Relaxed point defects in ZnBeSe2 (Pm)

Each is one defect in a periodic cell, named by the atoms that it adds and removes. Nearby atoms may have rearranged, and its site needn't be the most stable one. Unless it was free, the lattice is the bulk crystal's, which may come from another functional.

Be in place of one Se atom (Be49Se95Zn48, charge +2), relaxed in r2SCAN:
192
Lattice="0 7.6095 -6.2796 0 -7.6095 -6.2796 -39.9252 0 0" pbc="T T T"
Se -29.086 -1.9 -10.354
Se -29.086 1.902 -10.354
Se -22.891 -1.902 -10.313
Se -32.589 0.001 -10.327
Se -19.389 0.001 -10.328
Se -12.742 0.001 -10.326
Se -6.534 0.001 -10.323
Se -22.891 1.904 -10.313
Se -35.617 -1.992 -10.172
Se -35.617 1.994 -10.171
Se -16.293 -1.902 -10.108
Se -9.622 -1.907 -10.109
Se -2.886 -1.869 -10.088
Se -25.986 0.001 -10.13
Se -16.293 1.902 -10.108
Se -9.621 1.908 -10.11
Se -2.888 1.869 -10.089
Zn -0.547 -1.338 -9.648
Zn -0.551 1.344 -9.636
Be -33.468 -1.921 -9.475
Be -27.02 -1.902 -9.454
Be -7.505 -1.902 -9.455
Be -23.829 0.001 -9.472
Zn -4.297 0 -9.453
Be -33.468 1.923 -9.475
Be -27.019 1.903 -9.454
Be -7.505 1.904 -9.455
Zn -20.597 -1.902 -9.427
Zn -13.962 -1.901 -9.405
Zn -30.252 0.001 -9.445
Be -17.346 0 -9.434
Be -10.711 0.001 -9.439
Zn -20.597 1.903 -9.427
Zn -13.962 1.902 -9.404
Zn -36.433 0.002 -9.319
Be -39.406 -0.003 -8.021
Se -33.406 -5.708 -7.207
Se -27.198 -5.706 -7.203
Se -7.333 -5.698 -7.169
Se -23.679 -3.804 -7.177
Se -17.461 -3.804 -7.187
Se -10.827 -3.805 -7.19
Se -33.445 -1.884 -7.189
Se -27.196 -1.901 -7.204
Se -7.337 -1.902 -7.168
Se -23.678 0.001 -7.18
Se -17.462 0 -7.186
Se -10.825 0 -7.189
Se -33.445 1.885 -7.189
Se -27.196 1.901 -7.203
Se -7.337 1.903 -7.167
Se -23.679 3.805 -7.177
Se -17.461 3.805 -7.187
Se -10.826 3.806 -7.19
Se -33.405 5.71 -7.208
Se -27.196 5.707 -7.203
Se -7.333 5.699 -7.17
Se -37.277 0.001 -7.085
Se -20.583 -5.706 -6.973
Se -13.918 -5.707 -6.967
Se -37.004 -3.823 -7.017
Se -30.318 -3.796 -7
Se -4.262 -3.806 -7.015
Se -20.582 -1.903 -6.974
Se -13.918 -1.902 -6.967
Se -0.605 -1.836 -7.041
Se -30.319 0.001 -6.995
Se -4.292 0 -7.018
Se -0.605 1.835 -7.036
Se -20.582 1.903 -6.974
Se -13.918 1.903 -6.967
Se -37.004 3.823 -7.016
Se -30.319 3.798 -6.999
Se -4.262 3.808 -7.014
Se -20.583 5.707 -6.973
Se -13.918 5.708 -6.967
Se -0.713 -5.632 -6.877
Se -0.712 5.632 -6.877
Zn -35.63 -5.686 -6.315
Be -29.221 -5.704 -6.323
Be -22.719 -5.707 -6.322
Zn -16.275 -5.707 -6.264
Zn -9.654 -5.705 -6.281
Be -32.429 -3.801 -6.335
Zn -25.95 -3.804 -6.307
Be -19.515 -3.805 -6.3
Be -12.888 -3.804 -6.293
Be -6.418 -3.797 -6.32
Zn -35.717 -1.91 -6.337
Be -29.22 -1.898 -6.322
Be -22.717 -1.901 -6.322
Zn -16.275 -1.902 -6.263
Zn -9.657 -1.903 -6.28
Zn -3.054 -1.885 -6.28
Be -32.429 0.001 -6.33
Zn -25.948 0 -6.306
Be -19.516 0 -6.301
Be -12.888 0 -6.294
Be -6.437 0.001 -6.312
Zn -35.716 1.911 -6.336
Be -29.22 1.901 -6.322
Be -22.717 1.903 -6.322
Zn -16.275 1.902 -6.264
Zn -9.657 1.904 -6.281
Zn -3.055 1.886 -6.28
Be -32.43 3.803 -6.335
Zn -25.95 3.805 -6.307
Be -19.514 3.805 -6.3
Be -12.888 3.805 -6.293
Be -6.419 3.798 -6.32
Zn -35.629 5.687 -6.316
Be -29.22 5.705 -6.323
Be -22.719 5.708 -6.322
Zn -16.275 5.708 -6.264
Zn -9.654 5.706 -6.281
Zn -3.106 -5.724 -6.19
Zn -39.251 -3.763 -6.187
Zn -39.251 3.763 -6.187
Zn -3.105 5.724 -6.189
Zn -39.714 -0.002 -5.709
Se -29.085 -1.892 -4.073
Se -29.085 1.894 -4.073
Se -32.571 -3.792 -4.049
Se -19.389 -3.804 -4.047
Se -12.746 -3.804 -4.045
Se -6.494 -3.811 -4.034
Se -22.891 -1.903 -4.033
Se -32.607 0.001 -4.049
Se -19.388 0 -4.049
Se -12.739 0 -4.046
Se -6.498 0 -4.032
Se -22.892 1.904 -4.033
Se -32.572 3.794 -4.049
Se -19.389 3.805 -4.047
Se -12.746 3.804 -4.045
Se -6.495 3.812 -4.034
Se -25.985 -3.803 -3.851
Se -35.691 -1.897 -3.906
Se -2.877 -1.906 -3.882
Se -35.691 1.9 -3.907
Se -2.876 1.908 -3.883
Se -25.985 3.805 -3.851
Se -39.315 -4.038 -3.803
Se -16.293 -1.901 -3.828
Se -9.61 -1.902 -3.83
Se -25.984 0.001 -3.849
Se -16.292 1.902 -3.829
Se -9.609 1.903 -3.83
Se -39.314 4.04 -3.803
Se -39.264 0.001 -3.495
Zn -30.238 -3.799 -3.169
Be -23.829 -3.804 -3.189
Be -17.346 -3.804 -3.156
Be -10.713 -3.801 -3.161
Zn -4.24 -3.789 -3.161
Be -33.519 -1.905 -3.216
Be -27.019 -1.9 -3.174
Be -7.491 -1.905 -3.174
Zn -30.272 0.001 -3.17
Be -23.828 0.001 -3.191
Be -17.347 0 -3.155
Be -10.706 0.001 -3.159
Zn -4.236 0.001 -3.174
Be -33.519 1.907 -3.216
Be -27.019 1.902 -3.174
Be -7.49 1.906 -3.174
Zn -30.239 3.8 -3.169
Be -23.829 3.806 -3.189
Be -17.346 3.804 -3.156
Be -10.713 3.802 -3.161
Zn -4.24 3.79 -3.161
Zn -36.996 -3.773 -3.142
Zn -20.597 -1.902 -3.147
Zn -13.961 -1.9 -3.125
Zn -20.597 1.903 -3.147
Zn -13.961 1.9 -3.125
Zn -36.995 3.777 -3.142
Zn -0.644 -2.093 -3.01
Zn -36.836 0.002 -3.034
Zn -0.643 2.095 -3.011
Se -23.681 0.001 -0.899
Se -17.462 0 -0.907
Se -10.822 0 -0.908
Se -30.308 0 -0.72
Se -4.289 -0.001 -0.749
Se -37.006 0 -0.598
Zn -39.368 0 -0.318
Be -32.414 0.001 -0.059
Be -6.436 0 -0.05
Zn -25.951 0.001 -0.027
Be -19.516 0 -0.021
Be -12.887 0.001 -0.015

Be in place of one Se atom (Be49Se95Zn48, charge -2), loosely relaxed in r2SCAN:
192
Lattice="0 7.6095 -6.2796 0 -7.6095 -6.2796 -39.9252 0 0" pbc="T T T"
Zn -25.986 -0.001 -12.556
Zn -39.484 0.128 -12.205
Se -29.081 -1.899 -10.31
Se -22.884 -1.906 -10.304
Be -39.103 -0.924 -10.293
Se -32.555 0.018 -10.285
Se -19.389 -0.005 -10.328
Se -12.756 -0.005 -10.325
Se -6.556 0 -10.317
Se -29.083 1.917 -10.309
Se -22.885 1.899 -10.304
Se -16.302 -1.908 -10.109
Se -9.634 -1.908 -10.109
Se -3.028 -1.936 -10.12
Se -35.542 -1.837 -10.102
Se -25.98 0.001 -10.101
Se -35.667 1.84 -10.098
Se -16.301 1.898 -10.11
Se -9.638 1.901 -10.107
Se -2.835 1.871 -10.113
Zn -0.15 0.978 -9.793
Be -7.457 -1.909 -9.458
Zn -37.288 -0.059 -9.472
Be -23.854 -0.003 -9.459
Zn -4.219 0.037 -9.484
Be -7.46 1.902 -9.465
Zn -30.322 -3.81 -9.405
Zn -36.914 -3.679 -9.422
Be -33.505 -1.9 -9.426
Be -27.063 -1.902 -9.431
Zn -20.606 -1.908 -9.429
Zn -13.941 -1.909 -9.411
Zn -30.322 0.012 -9.406
Be -17.345 -0.005 -9.436
Be -10.681 -0.005 -9.437
Be -33.595 1.899 -9.427
Be -27.063 1.908 -9.432
Zn -20.607 1.896 -9.429
Zn -13.94 1.9 -9.411
Zn -4.16 3.729 -9.411
Zn -36.957 3.757 -9.411
Zn -30.363 3.809 -9.405
Zn -0.916 -1.25 -8.998
Se -27.18 -5.708 -7.176
Se -7.34 -5.715 -7.17
Se -23.679 -3.809 -7.166
Se -17.461 -3.811 -7.184
Se -10.827 -3.806 -7.183
Se -27.184 -1.902 -7.174
Se -7.324 -1.902 -7.163
Se -23.678 -0.005 -7.166
Se -17.461 -0.005 -7.183
Se -10.829 -0.005 -7.182
Se -27.182 1.902 -7.176
Se -7.329 1.896 -7.168
Se -23.678 3.8 -7.166
Se -17.462 3.799 -7.184
Se -10.826 3.803 -7.182
Se -27.182 5.707 -7.175
Se -7.313 5.7 -7.168
Se -33.422 -5.695 -7.138
Se -0.7 -5.644 -7.105
Se -33.405 -1.895 -7.134
Se -33.419 1.916 -7.14
Se -0.587 1.902 -7.15
Se -33.425 5.721 -7.143
Se -0.673 5.772 -7.089
Se -20.582 -5.712 -6.97
Se -13.916 -5.713 -6.973
Se -37 -3.785 -7.007
Se -4.294 -3.814 -7.001
Se -20.582 -1.908 -6.97
Se -13.918 -1.908 -6.974
Se -36.983 0.036 -6.985
Se -4.261 0.013 -7.025
Se -20.582 1.897 -6.97
Se -13.915 1.898 -6.973
Se -4.26 3.791 -6.987
Se -36.994 3.854 -6.991
Se -20.582 5.702 -6.969
Se -13.919 5.701 -6.973
Se -30.301 -3.801 -6.947
Se -30.303 0.007 -6.946
Se -30.303 3.811 -6.949
Se -0.694 -1.917 -6.732
Be -29.254 -5.701 -6.282
Be -22.733 -5.712 -6.32
Zn -16.246 -5.713 -6.271
Zn -9.583 -5.712 -6.286
Be -32.487 -3.797 -6.292
Zn -25.987 -3.805 -6.277
Be -19.512 -3.811 -6.303
Be -12.851 -3.809 -6.298
Be -6.362 -3.816 -6.303
Zn -35.758 -1.862 -6.268
Be -29.259 -1.898 -6.28
Be -22.732 -1.908 -6.321
Zn -16.248 -1.908 -6.271
Zn -9.57 -1.904 -6.286
Be -32.49 0.012 -6.296
Zn -25.986 -0.001 -6.277
Be -19.512 -0.006 -6.304
Be -12.852 -0.006 -6.297
Be -6.33 0.006 -6.307
Zn -35.761 1.93 -6.257
Be -29.257 1.906 -6.283
Be -22.733 1.897 -6.32
Zn -16.246 1.897 -6.271
Zn -9.575 1.899 -6.289
Zn -2.845 1.895 -6.335
Zn -39.368 3.842 -6.295
Be -32.487 3.816 -6.3
Zn -25.987 3.804 -6.276
Be -19.513 3.799 -6.303
Be -12.85 3.801 -6.298
Be -6.34 3.789 -6.307
Be -29.257 5.711 -6.284
Be -22.733 5.702 -6.32
Zn -16.248 5.701 -6.27
Zn -9.561 5.702 -6.29
Zn -2.915 5.694 -6.259
Zn -35.767 -5.713 -6.231
Zn -2.956 -5.678 -6.208
Zn -39.296 -3.865 -6.185
Zn -3.037 -1.904 -6.192
Zn -39.296 0.073 -6.189
Zn -35.769 5.782 -6.218
Se -32.608 -3.797 -4.001
Se -19.389 -3.812 -4.048
Se -12.751 -3.808 -4.046
Se -6.511 -3.816 -4.024
Se -29.098 -1.899 -4.027
Se -22.882 -1.906 -4.025
Se -32.613 0.01 -4
Se -19.389 -0.006 -4.048
Se -12.753 -0.008 -4.045
Se -6.486 0.002 -4.022
Se -29.083 1.895 -4.03
Se -22.885 1.898 -4.025
Se -32.558 3.799 -4.004
Se -19.389 3.798 -4.048
Se -12.754 3.798 -4.046
Se -6.546 3.786 -4.028
Se -2.887 1.918 -3.916
Se -39.22 4.324 -3.897
Se -39.267 -4.103 -3.818
Se -25.979 -3.802 -3.822
Se -35.685 -1.894 -3.842
Se -16.302 -1.907 -3.83
Se -9.616 -1.906 -3.828
Se -2.942 -1.925 -3.809
Se -25.978 -0.003 -3.821
Se -39.271 0.111 -3.801
Se -16.301 1.897 -3.831
Se -9.636 1.889 -3.83
Se -35.666 1.955 -3.836
Se -25.979 3.803 -3.821
Be -23.853 -3.806 -3.179
Be -17.345 -3.81 -3.157
Be -10.675 -3.805 -3.158
Zn -0.518 -2.016 -3.19
Be -27.072 -1.901 -3.151
Be -7.427 -1.906 -3.182
Be -23.853 -0.005 -3.179
Be -17.346 -0.005 -3.156
Be -10.677 -0.011 -3.158
Be -27.063 1.898 -3.153
Be -7.459 1.887 -3.184
Zn -0.536 2.203 -3.192
Be -23.853 3.801 -3.18
Be -17.345 3.799 -3.157
Be -10.678 3.797 -3.158
Be -33.598 -1.897 -3.142
Zn -20.605 -1.908 -3.149
Zn -13.942 -1.909 -3.131
Zn -36.949 0.043 -3.069
Zn -30.363 0.004 -3.126
Zn -4.134 0.019 -3.113
Be -33.581 1.929 -3.138
Zn -20.606 1.896 -3.149
Zn -13.94 1.895 -3.131
Zn -4.227 3.758 -3.144
Se -23.678 -0.005 -0.886
Se -17.461 -0.006 -0.904
Se -10.828 -0.01 -0.902
Se -37.068 0.039 -0.697
Se -30.3 0.007 -0.67
Se -4.259 0.009 -0.702
Be -32.482 0.01 -0.021
Be -19.512 -0.005 -0.024
Be -12.851 -0.007 -0.018
Be -6.346 0 -0.033

Be in place of one Se atom (Be49Se95Zn48, charge +1, atomic moments summing to 0.6 μB), loosely relaxed in r2SCAN:
192
Lattice="0 7.6095 -6.2796 0 -7.6095 -6.2796 -39.9252 0 0" pbc="T T T"
Zn -39.572 0 -12.2
Se -29.103 -1.904 -10.354
Se -29.103 1.905 -10.353
Se -22.894 -1.902 -10.321
Se -32.601 0.001 -10.32
Se -19.385 0.001 -10.33
Se -12.732 0 -10.324
Se -6.499 0.001 -10.322
Se -22.894 1.903 -10.321
Se -35.624 -1.969 -10.159
Se -35.624 1.971 -10.159
Se -16.287 -1.903 -10.112
Se -9.6 -1.904 -10.112
Se -2.804 -1.858 -10.093
Se -25.989 0.001 -10.129
Se -16.287 1.903 -10.112
Se -9.6 1.905 -10.111
Se -2.802 1.86 -10.093
Zn -0.353 -1.252 -9.906
Zn -0.351 1.255 -9.902
Be -33.5 -1.919 -9.463
Be -27.043 -1.902 -9.463
Be -7.464 -1.901 -9.461
Zn -30.294 0 -9.453
Be -23.838 0 -9.475
Zn -4.224 0.002 -9.476
Be -33.5 1.92 -9.463
Be -27.043 1.904 -9.463
Be -7.464 1.903 -9.461
Zn -36.98 -3.82 -9.4
Zn -20.601 -1.902 -9.437
Zn -13.945 -1.902 -9.405
Be -17.338 0 -9.438
Be -10.684 0 -9.442
Zn -20.601 1.903 -9.437
Zn -13.945 1.903 -9.406
Zn -36.98 3.822 -9.401
Zn -36.47 0.001 -9.26
Be -39.479 0.001 -7.971
Se -33.444 -5.715 -7.189
Se -27.206 -5.704 -7.21
Se -7.315 -5.703 -7.172
Se -23.691 -3.804 -7.181
Se -17.46 -3.805 -7.188
Se -10.814 -3.804 -7.189
Se -33.468 -1.883 -7.175
Se -27.207 -1.903 -7.21
Se -7.324 -1.9 -7.168
Se -23.691 0 -7.18
Se -17.461 0 -7.189
Se -10.813 0.001 -7.189
Se -33.469 1.885 -7.175
Se -27.207 1.903 -7.21
Se -7.324 1.901 -7.168
Se -23.691 3.805 -7.181
Se -17.46 3.805 -7.188
Se -10.814 3.804 -7.189
Se -33.444 5.716 -7.19
Se -27.206 5.705 -7.209
Se -7.315 5.705 -7.172
Se -0.618 -1.829 -7.058
Se -0.618 1.831 -7.058
Se -20.583 -5.707 -6.98
Se -13.909 -5.708 -6.967
Se -37.009 -3.828 -6.998
Se -30.341 -3.799 -6.995
Se -4.263 -3.806 -7.024
Se -20.583 -1.902 -6.98
Se -13.91 -1.902 -6.967
Se -37.285 0 -7.041
Se -30.337 0 -6.996
Se -4.286 0.001 -7.037
Se -20.583 1.903 -6.98
Se -13.91 1.902 -6.967
Se -37.008 3.829 -7
Se -30.341 3.8 -6.995
Se -4.264 3.809 -7.024
Se -20.583 5.707 -6.98
Se -13.909 5.709 -6.967
Se -0.71 -5.638 -6.936
Se -0.71 5.639 -6.937
Zn -35.707 -5.754 -6.308
Be -29.245 -5.703 -6.325
Be -22.725 -5.707 -6.332
Zn -16.262 -5.708 -6.271
Zn -9.615 -5.704 -6.289
Be -32.474 -3.803 -6.332
Zn -25.973 -3.804 -6.307
Be -19.514 -3.804 -6.304
Be -12.867 -3.805 -6.296
Be -6.39 -3.797 -6.32
Zn -35.766 -1.897 -6.317
Be -29.245 -1.9 -6.326
Be -22.724 -1.902 -6.332
Zn -16.263 -1.902 -6.271
Zn -9.62 -1.903 -6.284
Zn -3.031 -1.887 -6.31
Be -32.463 0.001 -6.324
Zn -25.974 0 -6.308
Be -19.514 0 -6.304
Be -12.865 0 -6.295
Be -6.401 0.001 -6.311
Zn -35.767 1.898 -6.318
Be -29.246 1.9 -6.325
Be -22.725 1.903 -6.332
Zn -16.263 1.902 -6.271
Zn -9.62 1.904 -6.284
Zn -3.032 1.889 -6.31
Be -32.474 3.804 -6.332
Zn -25.973 3.804 -6.307
Be -19.514 3.805 -6.304
Be -12.867 3.805 -6.296
Be -6.39 3.799 -6.32
Be -29.245 5.705 -6.326
Be -22.725 5.708 -6.332
Zn -16.262 5.708 -6.271
Zn -9.615 5.705 -6.289
Zn -35.707 5.756 -6.309
Zn -3.045 -5.694 -6.195
Zn -39.293 -3.767 -6.206
Zn -39.293 3.768 -6.207
Zn -3.045 5.696 -6.195
Zn -39.843 0 -5.672
Se -19.384 -3.805 -4.051
Se -29.101 -1.899 -4.074
Se -19.384 0 -4.05
Se -29.101 1.9 -4.074
Se -19.384 3.805 -4.051
Se -32.598 -3.789 -4.042
Se -12.732 -3.803 -4.046
Se -6.459 -3.815 -4.032
Se -22.893 -1.902 -4.041
Se -32.615 0.001 -4.039
Se -12.727 0 -4.045
Se -6.476 0.001 -4.029
Se -22.893 1.903 -4.041
Se -32.598 3.79 -4.043
Se -12.732 3.804 -4.046
Se -6.459 3.817 -4.032
Se -35.707 -1.88 -3.881
Se -2.878 -1.904 -3.907
Se -35.707 1.881 -3.882
Se -2.878 1.906 -3.908
Se -39.283 -4.044 -3.818
Se -25.989 -3.803 -3.849
Se -16.286 -1.902 -3.833
Se -9.591 -1.905 -3.83
Se -25.986 0 -3.849
Se -16.286 1.903 -3.833
Se -9.591 1.906 -3.83
Se -25.989 3.804 -3.849
Se -39.284 4.046 -3.818
Se -39.286 0.001 -3.498
Zn -30.293 -3.799 -3.172
Be -23.838 -3.804 -3.196
Be -17.338 -3.804 -3.158
Be -10.685 -3.804 -3.161
Zn -4.168 -3.819 -3.17
Be -33.557 -1.899 -3.198
Be -27.043 -1.9 -3.182
Zn -20.6 -1.902 -3.157
Be -7.452 -1.909 -3.178
Zn -30.302 0.001 -3.174
Be -23.836 0.001 -3.195
Be -17.338 0 -3.159
Be -10.677 0 -3.161
Zn -4.197 0 -3.156
Be -33.557 1.901 -3.197
Be -27.042 1.901 -3.183
Zn -20.6 1.903 -3.157
Be -7.452 1.91 -3.178
Zn -30.293 3.8 -3.172
Be -23.838 3.805 -3.196
Be -17.338 3.805 -3.158
Be -10.685 3.805 -3.162
Zn -4.169 3.821 -3.169
Zn -13.944 -1.9 -3.126
Zn -13.944 1.901 -3.126
Zn -0.633 -2.089 -3.038
Zn -36.897 0.001 -2.961
Zn -0.633 2.09 -3.036
Se -23.692 0.001 -0.9
Se -17.461 0 -0.909
Se -10.81 0.001 -0.91
Se -30.325 0.001 -0.716
Se -4.252 0.001 -0.734
Se -37.155 0.001 -0.541
Be -32.45 0 -0.057
Zn -25.976 0 -0.028
Be -19.514 0 -0.024
Be -12.864 0.001 -0.015
Be -6.383 0.001 -0.049

Be in place of one Se atom (Be49Se95Zn48, charge -1, atomic moments summing to 0.6 μB), relaxed in r2SCAN:
192
Lattice="0 7.6095 -6.2796 0 -7.6095 -6.2796 -39.9252 0 0" pbc="T T T"
Zn -39.161 0.07 -12.175
Se -29.09 -1.894 -10.324
Se -22.892 -1.901 -10.305
Se -32.567 0.021 -10.314
Se -19.386 -0.001 -10.325
Se -12.749 -0.006 -10.324
Se -6.566 0.004 -10.301
Se -29.088 1.918 -10.325
Se -22.891 1.905 -10.305
Be -39.162 -0.909 -10.159
Se -35.568 -1.856 -10.141
Se -16.298 -1.905 -10.112
Se -9.626 -1.913 -10.099
Se -3.129 -1.945 -10.129
Se -25.985 0.005 -10.108
Se -2.849 1.849 -10.077
Se -35.67 1.882 -10.145
Se -16.296 1.901 -10.113
Se -9.633 1.904 -10.1
Zn -37.19 -0.01 -9.66
Be -33.506 -1.887 -9.455
Be -23.851 0.003 -9.459
Zn -0.36 1.055 -9.53
Be -33.576 1.897 -9.454
Zn -36.926 -3.704 -9.43
Be -27.059 -1.897 -9.438
Zn -20.606 -1.903 -9.43
Zn -13.947 -1.909 -9.409
Be -7.468 -1.914 -9.439
Zn -30.311 0.017 -9.425
Be -17.342 -0.002 -9.435
Be -10.687 -0.006 -9.435
Zn -4.284 0.045 -9.427
Be -27.058 1.911 -9.437
Zn -20.606 1.901 -9.43
Zn -13.945 1.899 -9.408
Be -7.477 1.904 -9.446
Zn -4.166 3.741 -9.395
Zn -36.977 3.786 -9.427
Zn -1.084 -1.324 -9.068
Se -33.402 -5.686 -7.183
Se -27.189 -5.701 -7.183
Se -7.336 -5.715 -7.152
Se -23.681 -3.803 -7.165
Se -17.463 -3.808 -7.184
Se -10.818 -3.807 -7.181
Se -33.419 -1.89 -7.168
Se -27.192 -1.896 -7.182
Se -23.681 0.001 -7.166
Se -17.464 -0.003 -7.184
Se -10.817 -0.009 -7.181
Se -33.428 1.912 -7.172
Se -27.19 1.907 -7.182
Se -7.328 1.893 -7.151
Se -23.682 3.806 -7.165
Se -17.463 3.801 -7.184
Se -10.817 3.803 -7.18
Se -33.405 5.716 -7.186
Se -27.191 5.712 -7.183
Se -7.314 -1.912 -7.147
Se -37.037 0.033 -7.111
Se -0.611 1.908 -7.074
Se -7.31 5.693 -7.149
Se -20.583 -5.708 -6.972
Se -13.912 -5.713 -6.969
Se -0.607 -5.74 -6.967
Se -37.014 -3.782 -7.021
Se -30.306 -3.794 -6.968
Se -4.259 -3.84 -6.957
Se -20.582 -1.904 -6.973
Se -13.913 -1.907 -6.97
Se -30.31 0.01 -6.967
Se -4.259 -0.001 -6.979
Se -20.583 1.902 -6.973
Se -13.911 1.897 -6.969
Se -30.308 3.81 -6.972
Se -4.246 3.782 -6.97
Se -37.012 3.853 -7.007
Se -20.582 5.706 -6.972
Se -13.915 5.701 -6.969
Se -0.637 5.812 -6.983
Se -0.708 -1.921 -6.79
Zn -35.694 -5.663 -6.281
Be -29.25 -5.698 -6.298
Be -22.73 -5.707 -6.32
Zn -16.253 -5.71 -6.273
Zn -9.603 -5.714 -6.279
Be -32.47 -3.789 -6.321
Zn -25.98 -3.798 -6.284
Be -19.515 -3.807 -6.3
Be -12.854 -3.809 -6.297
Be -6.359 -3.825 -6.286
Be -29.254 -1.893 -6.294
Be -22.728 -1.902 -6.32
Zn -16.255 -1.905 -6.273
Zn -9.582 -1.907 -6.278
Zn -35.758 -1.837 -6.333
Be -32.479 0.012 -6.325
Zn -25.98 0.005 -6.284
Be -19.516 -0.001 -6.301
Be -12.853 -0.007 -6.297
Be -6.351 0 -6.288
Zn -35.764 1.905 -6.327
Be -29.252 1.909 -6.297
Be -22.73 1.903 -6.32
Zn -16.253 1.899 -6.273
Zn -9.595 1.896 -6.28
Zn -2.894 1.882 -6.268
Be -32.471 3.812 -6.328
Zn -25.98 3.81 -6.283
Be -19.515 3.803 -6.3
Be -12.853 3.8 -6.297
Be -6.348 3.785 -6.293
Zn -39.356 3.858 -6.257
Zn -35.696 5.736 -6.267
Be -29.253 5.713 -6.298
Be -22.729 5.708 -6.319
Zn -16.256 5.704 -6.272
Zn -9.58 5.701 -6.278
Zn -2.936 5.703 -6.267
Zn -2.927 -5.719 -6.183
Zn -39.301 -3.839 -6.162
Zn -3.038 -1.916 -6.152
Zn -39.299 0.042 -6.194
Se -32.612 -3.798 -4.03
Se -19.387 -3.806 -4.046
Se -12.747 -3.807 -4.045
Se -6.49 -3.822 -4.005
Se -29.104 -1.895 -4.041
Se -22.89 -1.901 -4.026
Se -32.617 0.013 -4.033
Se -19.387 -0.001 -4.046
Se -12.746 -0.009 -4.045
Se -6.481 -0.004 -4.006
Se -29.093 1.901 -4.044
Se -22.891 1.903 -4.026
Se -32.572 3.808 -4.032
Se -19.387 3.804 -4.045
Se -12.749 3.798 -4.045
Se -6.541 3.777 -4.011
Se -35.692 -1.894 -3.897
Se -35.68 1.953 -3.893
Se -39.301 -4.085 -3.781
Se -25.986 -3.797 -3.829
Se -16.299 -1.904 -3.833
Se -9.603 -1.908 -3.82
Se -2.903 -1.927 -3.77
Se -25.986 0.003 -3.828
Se -39.256 0.081 -3.807
Se -16.296 1.899 -3.833
Se -9.627 1.886 -3.822
Se -2.845 1.911 -3.846
Se -25.986 3.808 -3.828
Se -39.257 4.313 -3.839
Be -23.853 -3.801 -3.179
Be -17.343 -3.807 -3.156
Be -10.684 -3.804 -3.156
Be -33.588 -1.895 -3.187
Be -27.066 -1.896 -3.158
Be -7.433 -1.913 -3.163
Be -23.852 0.001 -3.179
Be -17.344 -0.002 -3.156
Be -10.682 -0.013 -3.157
Be -33.575 1.928 -3.186
Be -27.06 1.904 -3.158
Be -7.471 1.882 -3.167
Be -23.852 3.806 -3.179
Be -17.343 3.802 -3.156
Be -10.687 3.794 -3.156
Zn -30.345 -3.799 -3.15
Zn -0.507 -2 -3.096
Zn -20.605 -1.904 -3.15
Zn -13.948 -1.908 -3.129
Zn -36.927 0.035 -3.133
Zn -30.351 0.007 -3.15
Zn -4.159 0.006 -3.107
Zn -20.605 1.901 -3.15
Zn -13.945 1.894 -3.128
Zn -0.506 2.12 -3.075
Zn -4.26 3.71 -3.095
Zn -30.314 3.807 -3.145
Se -23.682 0 -0.886
Se -17.463 -0.002 -0.904
Se -10.819 -0.012 -0.901
Se -36.946 0.04 -0.749
Se -30.305 0.009 -0.694
Se -4.26 0.013 -0.693
Be -32.465 0.012 -0.051
Zn -25.981 0.005 -0.004
Be -19.515 -0.001 -0.021
Be -12.855 -0.008 -0.017
Be -6.364 -0.002 -0.021
